Relaxed surfaces of Ca4Ir7Ge6 (Im-3m)

Miller indices refer to the conventional cell with roughly a = 8.4 Å. A slab's termination, or an adsorbate's site, needn't be the most stable one. Unless it was free, the lattice is the bulk crystal's, which may come from another functional.

A (100) slab (12 Ca, 18 Ge and 21 Ir atoms), relaxed in r2SCAN with the first 24 atoms held:
51
Lattice="8.341 0 0 0 8.341 0 0 0 26.9448" pbc="T T F"
Ge 0 0 11.094
Ir 4.17 0 11.68
Ca 2.085 2.085 11.68
Ca 6.256 2.085 11.68
Ir 0 4.17 11.68
Ca 2.085 6.256 11.68
Ca 6.256 6.256 11.68
Ge 4.17 4.17 12.267
Ir 0 0 13.766
Ge 2.672 0 13.766
Ge 5.669 0 13.766
Ir 4.17 2.085 13.766
Ge 0 2.672 13.766
Ir 2.085 4.17 13.766
Ir 6.256 4.17 13.766
Ge 0 5.669 13.766
Ir 4.17 6.256 13.766
Ge 4.17 4.17 15.264
Ir 4.17 0 15.851
Ca 2.085 2.085 15.851
Ca 6.256 2.085 15.851
Ir 0 4.17 15.851
Ca 2.085 6.256 15.851
Ca 6.256 6.256 15.851
Ca 2.087 2.087 7.391
Ca 6.254 2.087 7.391
Ca 2.087 6.254 7.391
Ca 6.254 6.254 7.391
Ir 4.17 0 7.682
Ir 0 4.17 7.682
Ge 0 0 8.1
Ir 2.089 0 9.57
Ir 6.252 0 9.57
Ge 4.17 1.553 9.649
Ir 0 2.089 9.57
Ge 1.553 4.17 9.649
Ge 6.788 4.17 9.649
Ir 0 6.252 9.57
Ge 4.17 6.788 9.649
Ir 4.17 4.17 9.765
Ge 0 0 16.494
Ir 4.17 4.17 17.641
Ge 4.17 1.531 17.936
Ge 1.531 4.17 17.936
Ge 6.81 4.17 17.936
Ge 4.17 6.81 17.936
Ir 2.186 0 17.988
Ir 6.155 0 17.988
Ir 0 2.186 17.988
Ir 0 6.155 17.988
Ge 0 0 19.173

A (211) slab (16 Ca, 24 Ge and 28 Ir atoms), relaxed in r2SCAN:
68
Lattice="7.2235 0 0 0 11.7959 0 0 0 28.6408" pbc="T T F"
Ca 3.591 2.922 7.545
Ge 4.291 5.934 8.027
Ge 6.355 1.859 8.308
Ge 6.233 9.922 8.412
Ir 6.062 4.25 8.451
Ir 6.032 7.566 8.508
Ca 1.26 5.901 8.851
Ca 1.305 11.753 9.109
Ir 1.134 2.893 9.212
Ir 1.106 8.841 9.302
Ir 4.994 0.028 9.443
Ir 3.601 4.42 9.99
Ir 3.578 7.434 9.955
Ge 3.349 9.894 10.204
Ge 3.309 1.887 10.297
Ge 5.745 5.888 10.388
Ca 6.026 2.995 11.039
Ca 6.04 8.772 11.096
Ge 6.455 0.001 11.434
Ge 1.581 4.058 11.483
Ge 1.578 7.73 11.512
Ir 1.239 1.483 11.735
Ir 1.252 10.32 11.742
Ir 3.61 2.969 12.606
Ca 3.669 5.909 12.567
Ir 7.22 5.909 12.612
Ir 3.597 8.842 12.598
Ca 3.646 11.785 12.556
Ir 6.051 1.457 13.493
Ir 6.044 10.347 13.504
Ge 5.684 4.017 13.753
Ge 5.671 7.783 13.77
Ge 0.92 0.006 13.858
Ca 1.206 2.96 14.313
Ca 1.202 8.858 14.328
Ge 1.488 5.904 14.783
Ge 3.96 1.885 14.871
Ge 3.948 9.915 14.888
Ir 3.587 4.449 15.137
Ir 3.581 7.355 15.148
Ir 2.412 0.011 16.029
Ir 6.035 2.944 16.043
Ir 6.022 8.867 16.035
Ca 5.962 0.011 16.074
Ca 5.986 5.887 16.085
Ir 1.156 4.422 16.899
Ir 1.169 7.381 16.906
Ge 0.829 1.832 17.129
Ge 3.177 5.899 17.207
Ge 0.827 9.956 17.158
Ca 3.591 2.874 17.545
Ca 3.605 8.893 17.602
Ge 6.322 7.785 18.344
Ge 3.886 11.786 18.253
Ge 6.282 3.996 18.437
Ir 6.054 1.537 18.686
Ir 6.031 10.317 18.651
Ir 4.637 5.926 19.198
Ir 1.301 2.943 19.338
Ir 1.274 8.791 19.429
Ca 1.103 5.855 19.531
Ca 1.148 0.003 19.79
Ir 3.6 1.668 20.133
Ge 3.398 4.024 20.228
Ir 3.569 10.148 20.19
Ge 3.276 7.757 20.332
Ge 5.34 0.036 20.614
Ca 6.04 8.82 21.096

A (110) slab (8 Ca, 12 Ge and 14 Ir atoms), relaxed in r2SCAN with the first 15 atoms held:
34
Lattice="7.2235 0 0 -2.4078 6.8104 0 0 0 25.3414" pbc="T T F"
Ir 6.02 0.851 10.459
Ir -1.204 5.959 10.459
Ca 3.612 0 11.933
Ge 0.865 1.224 11.933
Ca -1.204 3.405 11.933
Ir 2.408 3.405 11.933
Ge 3.95 5.587 11.933
Ir 6.02 0.851 13.408
Ir -1.204 5.959 13.408
Ge 3.95 2.314 13.823
Ge 0.865 4.496 13.823
Ir 3.612 0 14.882
Ca 1.204 1.703 14.882
Ir -1.204 3.405 14.882
Ca 3.612 5.108 14.882
Ir 3.419 2.69 7.795
Ir 1.397 4.12 7.795
Ge 5.468 1.241 7.933
Ge -0.652 5.569 7.933
Ir 3.612 0 8.914
Ca 1.093 1.546 8.866
Ir -1.204 3.405 8.914
Ca 3.722 5.264 8.866
Ge 3.881 2.363 10.123
Ge 0.934 4.447 10.123
Ge 5.64 1.12 15.929
Ge -0.824 5.691 15.929
Ir 3.608 2.557 16.492
Ir 1.208 4.254 16.492
Ir 0 0 17.45
Ge 1.466 2.073 17.726
Ge 3.35 4.738 17.726
Ca 3.612 0 17.918
Ca -1.204 3.405 17.918

A (111) slab (20 Ca, 30 Ge and 35 Ir atoms), relaxed in r2SCAN with the first 31 atoms held:
85
Lattice="11.7959 0 0 5.898 10.2156 0 0 0 26.194" pbc="T T F"
Ir 0 0 11.46
Ge 5.898 1.224 12.326
Ge 4.009 4.496 12.326
Ge 7.787 4.496 12.326
Ca 2.949 1.703 12.664
Ca 8.847 1.703 12.664
Ir 10.321 4.256 12.664
Ir 13.27 4.256 12.664
Ca 5.898 6.81 12.664
Ir 8.847 6.81 12.664
Ca 11.796 6.81 12.664
Ir 14.745 6.81 12.664
Ir 10.321 9.364 12.664
Ir 13.27 9.364 12.664
Ge 11.796 2.182 13.003
Ge 7.787 9.125 13.003
Ge 15.805 9.125 13.003
Ir 5.898 3.405 13.868
Ge 11.796 4.629 14.734
Ge 9.907 7.901 14.734
Ge 13.685 7.901 14.734
Ca 0 0 15.072
Ir 2.949 0 15.072
Ca 5.898 0 15.072
Ir 8.847 0 15.072
Ir 1.474 2.554 15.072
Ir 10.321 2.554 15.072
Ca 2.949 5.108 15.072
Ca 8.847 5.108 15.072
Ir 4.423 7.662 15.072
Ir 7.372 7.662 15.072
Ca 0 0 7.29
Ca 5.898 0.019 7.733
Ge 11.796 4.582 7.663
Ca 2.965 5.098 7.733
Ca 8.83 5.098 7.733
Ge 9.866 7.925 7.663
Ge 13.726 7.925 7.663
Ir 10.428 2.603 7.925
Ir 13.164 2.603 7.925
Ir 7.468 7.73 7.925
Ir 16.124 7.73 7.925
Ir 8.836 10.099 7.925
Ir 14.756 10.099 7.925
Ge 3.789 2.187 8.168
Ge 8.007 2.187 8.168
Ge 5.898 5.841 8.168
Ir 11.796 6.81 8.935
Ge 1.835 1.06 9.895
Ge 9.961 1.06 9.895
Ge 5.898 8.096 9.895
Ca 5.898 3.405 10.146
Ir 4.423 0.832 10.241
Ir 7.372 0.832 10.241
Ir 2.932 3.415 10.241
Ir 8.863 3.415 10.241
Ir 4.407 5.969 10.241
Ir 7.389 5.969 10.241
Ca 11.796 3.368 10.355
Ca 8.815 8.532 10.355
Ca 14.777 8.532 10.355
Ge 9.903 5.717 10.562
Ge 13.689 5.717 10.562
Ge 11.796 8.997 10.562
Ge 4.056 2.342 15.412
Ge 7.74 2.342 15.412
Ge 5.898 5.532 15.412
Ir 11.796 6.81 16.4
Ge 1.964 1.134 17.173
Ge 9.832 1.134 17.173
Ge 5.898 7.948 17.173
Ir 4.475 0.834 17.401
Ir 7.321 0.834 17.401
Ir 2.96 3.459 17.401
Ir 8.836 3.459 17.401
Ir 4.382 5.923 17.401
Ir 7.414 5.923 17.401
Ca 11.796 3.414 17.6
Ca 8.854 8.509 17.6
Ca 14.738 8.509 17.6
Ge 9.819 5.669 17.729
Ge 13.773 5.669 17.729
Ge 11.796 9.093 17.729
Ir 0 0 18.016
Ca 5.898 3.405 17.956

A (210) slab (24 Ca, 36 Ge and 42 Ir atoms), relaxed in r2SCAN:
102
Lattice="8.341 0 0 0 18.651 0 0 0 27.0262" pbc="T T F"
Ge 8.329 17.174 7.664
Ca 1.898 10.312 7.931
Ca 6.136 0.922 8.014
Ge 4.12 16.017 8.149
Ir 8.32 14.692 8.273
Ir 6.22 16.881 8.835
Ge 5.894 7.684 8.946
Ir 2.055 16.915 8.906
Ge 2.543 7.529 8.969
Ir 8.251 2.545 9.08
Ir 8.311 12.329 9.094
Ir 0.042 7.59 9.206
Ge 4.196 11.689 9.383
Ca 6.324 4.72 9.53
Ca 2.133 4.588 9.561
Ir 4.183 9.261 9.646
Ca 2.289 14.03 9.641
Ca 5.998 14.029 9.605
Ir 0.072 0.055 9.711
Ge 4.064 18.227 9.695
Ge 8.277 9.844 10.082
Ge 8.338 16.04 10.28
Ir 4.21 6.49 10.51
Ir 6.295 11.228 10.59
Ge 1.671 1.751 10.747
Ir 2.041 11.234 10.667
Ir 4.173 15.927 10.755
Ge 6.733 1.84 10.866
Ir 4.215 1.739 10.995
Ge 0.033 6.273 11.226
Ir 0.046 3.72 11.477
Ge 0.008 12.654 11.491
Ir 4.166 13.024 11.646
Ca 2.125 8.439 11.723
Ca 6.303 17.695 11.699
Ge 4.216 4.22 11.809
Ca 6.217 8.436 11.761
Ca 2.038 17.651 11.775
Ge 4.157 10.543 11.975
Ir 6.273 5.561 12.449
Ir 2.118 5.542 12.456
Ir 0.025 0.937 12.589
Ir 0.009 10.315 12.571
Ge 2.703 14.883 12.558
Ge 5.661 14.895 12.551
Ir 0.005 14.951 12.611
Ge 4.169 6.822 13.145
Ge 4.201 0.631 13.244
Ca 2.125 2.776 13.459
Ir 0.022 7.461 13.473
Ca 2.082 12.133 13.54
Ca 6.253 12.114 13.486
Ca 6.295 2.819 13.567
Ir 4.192 16.786 13.553
Ge 0.03 4.964 13.782
Ge 8.339 17.425 13.881
Ir 4.195 4.658 14.437
Ir 4.175 9.295 14.415
Ge 1.49 9.351 14.475
Ge 6.873 9.363 14.468
Ir 4.18 13.931 14.455
Ir 2.102 0.034 14.577
Ir 6.289 0.054 14.57
Ge 8.328 13.703 15.051
Ge 0.045 1.376 15.218
Ca 2.132 6.552 15.327
Ca 6.209 6.596 15.251
Ca 2.047 15.811 15.265
Ca 6.296 15.807 15.304
Ir 8.336 11.222 15.38
Ir 4.216 1.875 15.55
Ge 4.179 11.593 15.535
Ge 4.204 17.973 15.8
Ir 0.044 3.857 16.031
Ge 2.563 3.755 16.16
Ge 5.841 3.844 16.279
Ir 0.003 8.319 16.272
Ir 2.125 13.019 16.437
Ir 6.212 13.012 16.36
Ir 0.039 17.756 16.516
Ge 4.167 8.206 16.747
Ge 4.106 14.402 16.944
Ir 4.242 5.541 17.315
Ge 8.235 6.019 17.332
Ca 1.827 10.217 17.421
Ca 6.459 10.216 17.385
Ir 0.012 14.985 17.38
Ca 2.154 0.876 17.496
Ca 6.304 1.007 17.465
Ge 0.026 12.557 17.644
Ir 4.213 16.656 17.82
Ir 4.081 3.05 17.946
Ir 4.141 11.918 17.932
Ir 6.226 7.331 18.12
Ge 1.724 16.563 18.081
Ge 6.713 16.717 18.058
Ir 2.049 7.366 18.192
Ir 4.15 9.555 18.753
Ge 8.291 8.229 18.878
Ca 1.965 4.674 19.012
Ca 6.068 13.934 19.095
Ge 4.158 7.072 19.362

A (211) slab (16 Ca, 24 Ge and 28 Ir atoms), relaxed in r2SCAN with the first 24 atoms held:
68
Lattice="7.2235 0 0 0 11.7959 0 0 0 28.1618" pbc="T T F"
Ir 3.612 4.423 11.766
Ir 3.612 7.372 11.766
Ir 2.408 0 12.618
Ca 6.02 0 12.618
Ir 6.02 2.949 12.618
Ca 6.02 5.898 12.618
Ir 6.02 8.847 12.618
Ir 1.204 4.423 13.469
Ir 1.204 7.372 13.469
Ge 0.865 1.889 13.709
Ge 0.865 9.907 13.709
Ge 3.273 5.898 13.841
Ca 3.612 2.949 14.32
Ca 3.612 8.847 14.32
Ge 3.95 0 14.799
Ge 6.358 4.009 14.932
Ge 6.358 7.787 14.932
Ir 6.02 1.474 15.172
Ir 6.02 10.321 15.172
Ca 1.204 0 16.023
Ir 1.204 2.949 16.023
Ca 1.204 5.898 16.023
Ir 4.816 5.898 16.023
Ir 1.204 8.847 16.023
Ca 5.945 2.958 7.561
Ca 5.945 8.838 7.561
Ge 6.612 0 7.962
Ge 1.505 4.022 8.279
Ge 1.505 7.774 8.279
Ir 1.215 1.625 8.46
Ir 1.215 10.171 8.46
Ca 3.657 0 8.911
Ir 3.509 3.008 9.223
Ca 3.669 5.898 9.153
Ir 3.509 8.788 9.223
Ir 0.127 5.898 9.392
Ir 6.007 1.481 10.02
Ir 6.007 10.315 10.02
Ge 5.699 4.019 10.314
Ge 5.699 7.777 10.314
Ge 0.9 0 10.391
Ca 1.194 2.907 11.013
Ca 1.194 8.889 11.013
Ge 1.576 5.898 11.415
Ge 3.974 1.856 11.491
Ge 3.974 9.94 11.491
Ir 3.579 1.478 16.908
Ir 3.579 10.318 16.908
Ge 3.242 4.056 17.124
Ge 3.242 7.74 17.124
Ge 5.596 0 17.207
Ca 6.01 3.006 17.577
Ca 6.01 8.79 17.577
Ge 6.313 5.898 18.21
Ge 1.478 1.89 18.414
Ge 1.478 9.906 18.414
Ir 1.244 4.359 18.663
Ir 1.244 7.436 18.663
Ir 7.027 0 19.177
Ir 3.706 2.946 19.339
Ir 3.706 8.85 19.339
Ca 3.494 0 19.591
Ca 3.587 5.898 19.803
Ir 6.033 4.239 20.123
Ir 6.033 7.557 20.123
Ge 5.777 1.88 20.239
Ge 5.777 9.915 20.239
Ge 0.543 5.898 20.549

A (332) slab (24 Ca, 36 Ge and 42 Ir atoms), relaxed in r2SCAN with the first 38 atoms held:
102
Lattice="11.7959 0 0 0 13.832 0 0 0 26.1902" pbc="T T F"
Ge 0 12.673 11.067
Ca 2.949 13.203 11.317
Ca 8.847 13.203 11.317
Ge 5.898 13.734 11.567
Ir 1.474 10.688 11.761
Ir 10.321 10.688 11.761
Ge 4.009 10.511 12.137
Ge 7.787 10.511 12.137
Ir 0 1.257 12.206
Ca 0 8.173 12.206
Ir 2.949 8.173 12.206
Ca 5.898 8.173 12.206
Ir 8.847 8.173 12.206
Ge 4.009 5.835 12.275
Ge 7.787 5.835 12.275
Ir 1.474 5.659 12.651
Ir 10.321 5.659 12.651
Ge 5.898 2.613 12.845
Ca 2.949 3.144 13.095
Ca 8.847 3.144 13.095
Ge 0 3.674 13.345
Ir 4.423 0.629 13.54
Ir 7.372 0.629 13.54
Ge 1.889 0.452 13.915
Ge 9.907 0.452 13.915
Ir 5.898 5.03 13.984
Ca 0 11.946 13.984
Ir 2.949 11.946 13.984
Ca 5.898 11.946 13.984
Ir 8.847 11.946 13.984
Ge 1.889 9.608 14.054
Ge 9.907 9.608 14.054
Ir 4.423 9.431 14.429
Ir 7.372 9.431 14.429
Ge 0 6.385 14.623
Ca 2.949 6.916 14.873
Ca 8.847 6.916 14.873
Ge 5.898 7.447 15.124
Ge 0 5.293 7.91
Ca 0 0.551 8.103
Ir 1.319 3.256 8.351
Ir 10.477 3.256 8.351
Ca 5.898 0.587 8.556
Ge 3.709 2.835 8.592
Ge 8.087 2.835 8.592
Ir 2.931 0.493 8.702
Ir 8.865 0.493 8.702
Ge 3.921 12.132 8.812
Ge 7.875 12.132 8.812
Ir 0 7.428 9.109
Ir 1.49 11.972 9.179
Ir 10.306 11.972 9.179
Ge 5.898 8.841 9.387
Ca 2.926 9.386 9.396
Ca 8.87 9.386 9.396
Ge 0 9.943 9.699
Ir 4.467 7.002 10.057
Ir 7.329 7.002 10.057
Ca 5.898 4.411 10.241
Ge 1.954 6.675 10.32
Ge 9.842 6.675 10.32
Ir 5.898 11.328 10.339
Ir 2.957 4.428 10.392
Ir 8.839 4.428 10.392
Ge 1.837 1.99 10.474
Ge 9.959 1.99 10.474
Ca 0 4.341 10.619
Ir 4.434 1.87 10.843
Ir 7.362 1.87 10.843
Ir 1.469 4.414 15.341
Ir 10.327 4.414 15.341
Ca 5.898 1.902 15.646
Ge 4.058 4.273 15.736
Ge 7.738 4.273 15.736
Ir 2.93 1.881 15.771
Ir 8.865 1.881 15.771
Ge 3.968 13.397 15.801
Ge 7.828 13.397 15.801
Ca 0 1.877 15.915
Ir 0 8.803 15.872
Ir 1.428 13.098 16.204
Ir 10.368 13.098 16.204
Ge 5.898 10.214 16.49
Ca 2.969 10.693 16.746
Ca 8.827 10.693 16.746
Ge 0 11.263 16.849
Ir 4.426 8.16 17.021
Ir 7.37 8.16 17.021
Ir 5.898 12.734 17.144
Ge 1.99 7.981 17.396
Ge 9.806 7.981 17.396
Ir 2.971 5.787 17.471
Ir 8.825 5.787 17.471
Ge 2.123 3.474 17.638
Ge 9.673 3.474 17.638
Ca 0 5.718 17.624
Ir 4.556 3.034 17.9
Ir 7.239 3.034 17.9
Ca 5.898 5.734 18.035
Ca 2.9 0.621 18.365
Ca 8.895 0.621 18.365
Ge 5.898 1.033 18.461

A (321) slab (20 Ca, 30 Ge and 35 Ir atoms), relaxed in r2SCAN with the first 33 atoms held:
85
Lattice="7.2235 0 0 -2.4078 18.0186 0 0 0 26.9671" pbc="T T F"
Ge 6.358 0.774 11.341
Ir 1.204 9.331 11.498
Ir -1.204 13.836 11.498
Ge 3.95 4.736 11.968
Ir 6.02 3.218 12.055
Ca 3.612 7.722 12.055
Ge 3.273 10.709 12.142
Ir 1.204 12.227 12.055
Ca -1.204 16.732 12.055
Ir 2.408 16.732 12.055
Ir 1.204 1.609 12.613
Ir 6.02 6.113 12.613
Ge 0.865 14.67 12.769
Ge -0.865 8.647 12.856
Ca 1.204 4.505 13.17
Ca 3.612 13.514 13.17
Ge 3.273 0.362 13.484
Ge -0.865 12.358 13.57
Ir 3.612 2.896 13.727
Ir 1.204 7.4 13.727
Ge 3.95 16.319 14.198
Ca 6.02 1.287 14.285
Ir 3.612 5.792 14.285
Ca 1.204 10.296 14.285
Ir 4.816 10.296 14.285
Ir -1.204 14.801 14.285
Ge 5.681 4.273 14.371
Ir 1.204 13.192 14.842
Ir -1.204 17.697 14.842
Ge 3.273 8.235 14.999
Ge 1.543 2.212 15.086
Ca 6.02 7.079 15.399
Ca 1.204 16.088 15.399
Ge -0.458 17.747 7.32
Ca 1.328 2.668 7.708
Ca 3.904 17.817 7.661
Ir 1.468 16.279 7.968
Ir 3.806 1.069 8.395
Ir 3.557 15.011 8.371
Ge 4.011 3.524 8.587
Ca 1.136 8.32 8.757
Ir -1.216 15.994 8.948
Ge -1.729 13.52 9.046
Ge 3.94 7.169 9.202
Ir 5.995 2.275 9.273
Ir 1.174 0.618 9.745
Ca 1.111 14.084 9.737
Ca 6.129 5.173 9.769
Ir 3.61 9.474 9.845
Ge 1.756 11.128 9.795
Ir 2.558 5.11 9.964
Ge 1.015 17.23 10.055
Ir 3.629 12.603 10.312
Ir 5.928 7.969 10.373
Ge 0.891 3.102 10.586
Ge 3.883 15.202 10.708
Ca -1.191 10.921 10.767
Ca 3.578 1.95 11.049
Ge 0.886 6.789 11.268
Ge 3.264 11.87 15.724
Ge 1.502 5.907 15.894
Ir 3.597 14.481 15.966
Ir 3.589 1.013 16.065
Ir -0.184 3.852 16.351
Ge -0.917 9.87 16.44
Ca -1.194 12.856 16.358
Ca 3.56 3.898 16.626
Ir 1.26 8.289 16.587
Ge -1.593 15.891 16.57
Ir 3.628 17.418 16.647
Ir 3.721 6.757 17.008
Ge 5.7 1.811 17.084
Ir 1.259 11.274 17.141
Ge 1.541 13.721 17.347
Ca 1.201 0.704 17.719
Ge 5.803 5.536 17.793
Ge 1.479 17.392 17.925
Ca 3.595 9.558 18.012
Ir 6.046 7.89 18.052
Ir 3.765 12.56 18.091
Ir 0.016 15.384 18.321
Ir -1.19 11.168 18.618
Ge 0.548 9.449 18.73
Ca 3.564 15.384 18.827
Ge -1.344 13.497 19.186

A (332) slab (24 Ca, 36 Ge and 42 Ir atoms), relaxed in r2SCAN with the first 37 atoms held:
102
Lattice="11.7959 0 0 0 13.832 0 0 0 25.4954" pbc="T T F"
Ir 4.423 1.886 10.872
Ir 7.372 1.886 10.872
Ge 0 12.673 11.067
Ca 2.949 13.203 11.317
Ca 8.847 13.203 11.317
Ge 5.898 13.734 11.567
Ir 1.474 10.688 11.761
Ir 10.321 10.688 11.761
Ge 4.009 10.511 12.137
Ge 7.787 10.511 12.137
Ir 0 1.257 12.206
Ca 0 8.173 12.206
Ir 2.949 8.173 12.206
Ca 5.898 8.173 12.206
Ir 8.847 8.173 12.206
Ge 4.009 5.835 12.275
Ge 7.787 5.835 12.275
Ir 1.474 5.659 12.651
Ir 10.321 5.659 12.651
Ge 5.898 2.613 12.845
Ca 2.949 3.144 13.095
Ca 8.847 3.144 13.095
Ge 0 3.674 13.345
Ir 4.423 0.629 13.54
Ir 7.372 0.629 13.54
Ge 1.889 0.452 13.915
Ge 9.907 0.452 13.915
Ir 5.898 5.03 13.984
Ca 0 11.946 13.984
Ir 2.949 11.946 13.984
Ca 5.898 11.946 13.984
Ir 8.847 11.946 13.984
Ge 1.889 9.608 14.054
Ge 9.907 9.608 14.054
Ir 4.423 9.431 14.429
Ir 7.372 9.431 14.429
Ge 0 6.385 14.623
Ge 0 5.254 7.724
Ca 2.98 5.618 7.71
Ca 8.816 5.618 7.71
Ge 5.898 6.575 8.026
Ca 0 0.544 8.129
Ir 1.331 3.239 8.292
Ir 10.465 3.239 8.292
Ca 5.898 0.575 8.581
Ge 3.767 2.81 8.574
Ge 8.029 2.81 8.574
Ir 2.925 0.503 8.718
Ir 8.871 0.503 8.718
Ge 3.903 12.146 8.779
Ge 7.893 12.146 8.779
Ir 0 7.386 9.037
Ir 1.47 11.969 9.175
Ir 10.326 11.969 9.175
Ca 2.907 9.44 9.427
Ca 8.889 9.44 9.427
Ge 5.898 8.921 9.46
Ge 0 9.905 9.695
Ir 4.397 6.99 9.929
Ir 7.399 6.99 9.929
Ca 5.898 4.377 10.321
Ir 5.898 11.299 10.325
Ir 2.967 4.408 10.409
Ir 8.829 4.408 10.409
Ge 1.929 6.724 10.375
Ge 9.867 6.724 10.375
Ge 1.831 2.01 10.459
Ge 9.964 2.01 10.459
Ca 0 4.391 10.542
Ca 2.962 6.904 14.765
Ca 8.834 6.904 14.765
Ge 5.898 7.38 15.133
Ir 1.48 4.417 15.354
Ir 10.316 4.417 15.354
Ge 4.092 4.297 15.598
Ge 7.704 4.297 15.598
Ir 2.945 1.865 15.835
Ir 8.851 1.865 15.835
Ca 5.898 1.835 15.878
Ca 0 1.87 15.95
Ir 0 8.769 15.854
Ge 3.949 13.404 15.851
Ge 7.847 13.404 15.851
Ir 1.433 13.123 16.13
Ir 10.363 13.123 16.13
Ge 5.898 10.088 16.398
Ca 2.959 10.709 16.779
Ca 8.837 10.709 16.779
Ge 0 11.313 16.851
Ir 5.898 12.443 16.912
Ir 4.388 8.064 17.001
Ir 7.408 8.064 17.001
Ge 1.931 7.958 17.296
Ge 9.865 7.958 17.296
Ir 3.137 5.843 17.473
Ir 8.659 5.843 17.473
Ge 2.2 3.409 17.562
Ge 9.596 3.409 17.562
Ca 0 5.645 17.622
Ir 4.671 3.699 17.836
Ir 7.125 3.699 17.836
Ca 5.898 6.279 18.765

A (332) slab (24 Ca, 36 Ge and 42 Ir atoms), relaxed in r2SCAN:
102
Lattice="11.7959 0 0 0 13.832 0 0 0 25.6898" pbc="T T F"
Ca 0.056 7.647 7.2
Ca 2.69 13.058 7.549
Ge 5.877 0.285 7.742
Ir 1.191 10.269 8.085
Ir 10.543 10.196 8.226
Ca 5.92 8.19 8.294
Ge 8.015 10.426 8.29
Ge 3.744 10.354 8.352
Ir 2.78 8.008 8.519
Ir 9.07 8.035 8.485
Ge 7.859 5.909 8.623
Ge 3.959 5.891 8.657
Ir 10.315 5.815 8.94
Ir 0.053 1.381 8.973
Ir 1.501 5.807 8.959
Ca 8.902 3.163 9.097
Ca 2.906 3.166 9.157
Ge 5.901 2.619 9.26
Ge 0.017 3.751 9.51
Ir 4.374 0.677 9.628
Ir 7.383 0.689 9.601
Ge 9.855 0.424 10.005
Ca 5.907 11.891 9.99
Ir 8.884 11.926 10.007
Ir 5.91 5.024 10.055
Ir 2.934 11.918 10.148
Ge 1.923 0.46 10.157
Ca 0.005 11.987 10.153
Ge 1.801 9.55 10.331
Ge 10.008 9.499 10.432
Ir 4.407 9.395 10.586
Ir 7.432 9.395 10.581
Ge 0.002 6.488 10.816
Ca 8.859 6.901 11.207
Ca 2.905 6.952 11.251
Ge 5.898 7.457 11.283
Ir 1.472 4.417 11.509
Ir 10.342 4.41 11.488
Ir 2.969 1.891 11.935
Ir 8.857 1.873 11.873
Ge 3.994 4.202 11.889
Ge 7.811 4.173 11.86
Ge 4.011 13.345 11.939
Ge 7.819 13.345 11.872
Ca 5.911 1.784 12.044
Ca 0.002 1.896 11.953
Ir 0.01 8.79 12.106
Ir 1.491 13.184 12.407
Ir 10.325 13.203 12.364
Ge 5.897 10.156 12.51
Ca 8.827 10.732 12.831
Ca 2.929 10.644 12.859
Ge 11.795 11.22 13.18
Ir 4.427 8.174 13.326
Ir 7.389 8.193 13.283
Ca 0.013 5.761 13.646
Ir 5.908 12.587 13.584
Ca 5.9 5.649 13.737
Ge 9.892 3.343 13.801
Ge 1.913 3.371 13.83
Ir 2.959 5.672 13.817
Ir 8.867 5.654 13.755
Ge 1.921 8.031 13.817
Ge 9.909 8.032 13.75
Ir 4.444 3.135 14.201
Ir 7.37 3.128 14.181
Ge 0 0.088 14.406
Ca 8.803 0.593 14.439
Ca 2.961 0.644 14.483
Ge 5.9 1.057 14.874
Ir 1.534 11.982 15.108
Ir 10.305 11.982 15.104
Ge 4.11 11.878 15.258
Ge 7.699 11.827 15.359
Ge 7.821 7.085 15.533
Ca 5.903 9.39 15.537
Ir 8.832 9.458 15.542
Ir 0.012 2.521 15.635
Ge 3.957 7.121 15.685
Ca 0.009 9.485 15.7
Ir 2.986 9.451 15.683
Ir 1.485 6.856 16.089
Ir 10.272 6.868 16.062
Ge 5.915 3.793 16.18
Ge 0.003 4.926 16.43
Ca 8.804 4.379 16.533
Ca 3.004 4.381 16.592
Ir 7.399 1.738 16.731
Ir 5.951 6.163 16.717
Ir 4.417 1.73 16.75
Ge 9.857 1.654 17.033
Ge 1.961 1.636 17.067
Ir 3.172 13.342 17.205
Ir 8.678 13.369 17.171
Ge 9.641 11.022 17.338
Ge 2.117 10.95 17.4
Ca 0.022 13.187 17.396
Ir 4.645 11.181 17.464
Ir 7.089 11.108 17.605
Ge 11.775 7.26 17.948
Ca 8.588 8.319 18.14
Ca 5.954 13.729 18.49
